Crystal record: CaPdRuGe2 (I-4m2)

CaPdRuGe2 was derived from CaCoRuGe2 (I-4m2; itself a constructed crystal) by replacing Co by Pd.

Method
Structure relaxed by r2SCAN in a DFT program. Relaxed separately: the hybrid HSE06, PBEsol and the machine-learned potential PET-OMat-S.

Computing times, on virtual CPUs of a shared AMD EPYC server
Method | k-points | One run
r2SCAN | 9×9×9 | 58 s on 1 CPU
PBEsol | 9×9×9 | 43 s on 1 CPU
r2SCAN+rVV10 | 9×9×9 | 32 s on 1 CPU
HSE06 | 7×7×7 | 49 s on 4 CPUs
HISS | 7×7×7 | 64 s on 4 CPUs
PET-OMat-S | n/a | under 1 s on 1 CPU
One run is the wall time to compute the 5-atom cell from scratch, at fixed geometry with those k-points, plus any analysis of its bands, orbitals and charges, which differs between methods.

HSE06 tends to make a metal's bands too wide and its moments too large, so a GGA is often nearer to measurement. The density of states is a broadened average over interpolated bands, and can be 20% or more from the value at the Fermi level itself.

Structure
data_CaPdRuGe2
_symmetry_space_group_name_H-M 'I-4m2'
_symmetry_Int_Tables_number 119
_cell_length_a 4.154
_cell_length_b 4.154
_cell_length_c 10.523
_cell_angle_alpha 90
_cell_angle_beta 90
_cell_angle_gamma 90
loop_
_atom_site_label
_atom_site_fract_x
_atom_site_fract_y
_atom_site_fract_z
Ca1 0 0 0
Pd1 0 0.5 0.25
Ge1 0 0 0.3753
Ru1 0.5 0 0.25

Properties
Formation energy (eV/atom): r2SCAN gives −0.665, HSE06 gives −0.722, PBEsol gives −0.649, PET-OMat-S gives −0.611
Volume per atom (Å³): r2SCAN gives 18.16, HSE06 gives 18.08, PBEsol gives 17.82, PET-OMat-S gives 18.63
Bulk modulus (GPa): HSE06 gives 111, PBEsol gives 113, PET-OMat-S gives 98
Density of states at E_F (states/eV per atom): r2SCAN gives 0.32, HSE06 gives 0.24, PBEsol gives 0.35
Shear modulus (GPa): HSE06 gives 64, PBEsol gives 59, PET-OMat-S gives 49
Debye temperature from elasticity (K): HSE06 gives 377, PBEsol gives 361, PET-OMat-S gives 332
Highest phonon at Γ (cm⁻¹): r2SCAN gives 257, HSE06 gives 259, PBEsol gives 262, PET-OMat-S gives 246

It has no band gap in r2SCAN, and the states at the Fermi level are mainly Ru d and Ge p. It has none in HSE06 or HISS either.

Stability
At 0 K, r2SCAN finds no imaginary vibration at the zone centre.